Relaxed crystal structures

Li3MoO4(O2) (Cmc21), relaxed in r2SCAN:
{"group": "Cmc2_1", "cell": {"a": 6.273, "b": 10.385, "c": 8.873}, "sites": [["Li", "4a", 0, 0.2131, 0], ["Li", "8b", 0.2768, 0.9305, -0.0472], ["Mo", "4a", 0, 0.6892, 0.1307], ["O", "4a", 0, 0.665, 0.3298], ["O", "4a", 0, 0.5389, 0.0396], ["O", "8b", 0.2304, 0.7749, 0.0776], ["O", "4a", 0, 1.026, -0.0356], ["O", "4a", 0, 0.0488, 0.3411]]}

BeCrMoO7 (P1), relaxed in r2SCAN:
{"group": "P1", "cell": {"a": 4.798, "b": 5.329, "c": 7.221, "alpha": 101.35, "beta": 63.91, "gamma": 98.15}, "sites": [["Be", "1a", 0, 0, 0], ["Cr", "1a", 0.322, 0.0252, 0.2888], ["Mo", "1a", 0.0102, 0.4396, 0.7307], ["O", "1a", 0.2503, 0.0815, 0.1006], ["O", "1a", 0.6727, 0.9254, 0.1931], ["O", "1a", 0.9672, 0.2358, 0.9063], ["O", "1a", 0.1074, 0.7559, 0.8227], ["O", "1a", 0.0803, 0.8178, 0.4095], ["O", "1a", 0.2974, 0.3116, 0.4612], ["O", "1a", 0.659, 0.4331, 0.7274]]}

B2O3 (P3121), no spin, relaxed in r2SCAN:
{"group": "P3_121", "cell": {"a": 4.344, "c": 8.389}, "sites": [["B", "6c", 0.3973, 0.2298, 0.2247], ["O", "6c", 0.5981, 0.144, 0.1287], ["O", "3a", 0.1596, 0, "1/3"]]}
